Relaxed crystal structures

IrF3 (R-3c), no spin, relaxed in r2SCAN:
{"group": "R-3c", "cell": {"a": 4.941, "c": 13.723}, "sites": [["Ir", "6b", 0, 0, 0], ["F", "18e", 0.6698, 0, 0.25]]}

CoRhF6 (R-3), relaxed in r2SCAN:
{"group": "R-3", "cell": {"a": 4.906, "c": 13.569}, "sites": [["Co", "3a", 0, 0, 0], ["Rh", "3b", 0, 0, 0.5], ["F", "18f", -0.004, 0.3545, 0.2505]]}

Au6BeSi (R-3), no spin, relaxed in r2SCAN:
{"group": "R-3", "cell": {"a": 6.123, "c": 12.614}, "sites": [["Be", "3a", 0, 0, 0], ["Si", "3b", 0, 0, 0.5], ["Au", "18f", -0.0097, 0.2839, 0.2533]]}

NiPdF6 (R-3), relaxed in r2SCAN:
{"group": "R-3", "cell": {"a": 4.885, "c": 13.502}, "sites": [["Ni", "3a", 0, 0, 0], ["Pd", "3b", 0, 0, 0.5], ["F", "18f", 0.0033, 0.3523, 0.2498]]}

CuNiF6 (R-3), relaxed in r2SCAN:
{"group": "R-3", "cell": {"a": 4.815, "c": 12.96}, "sites": [["Cu", "3a", 0, 0, 0], ["Ni", "3b", 0, 0, 0.5], ["F", "18f", 0.0099, 0.3744, 0.2481]]}

CuRhF6 (R-3), relaxed in r2SCAN:
{"group": "R-3", "cell": {"a": 4.855, "c": 13.456}, "sites": [["Cu", "3a", 0, 0, 0], ["Rh", "3b", 0, 0, 0.5], ["F", "18f", -0.0009, 0.3479, 0.2499]]}

CuCoF6 (R-3), relaxed in r2SCAN:
{"group": "R-3", "cell": {"a": 4.89, "c": 13.196}, "sites": [["Cu", "3a", 0, 0, 0], ["Co", "3b", 0, 0, 0.5], ["F", "18f", 0.0011, 0.3746, 0.2502]]}
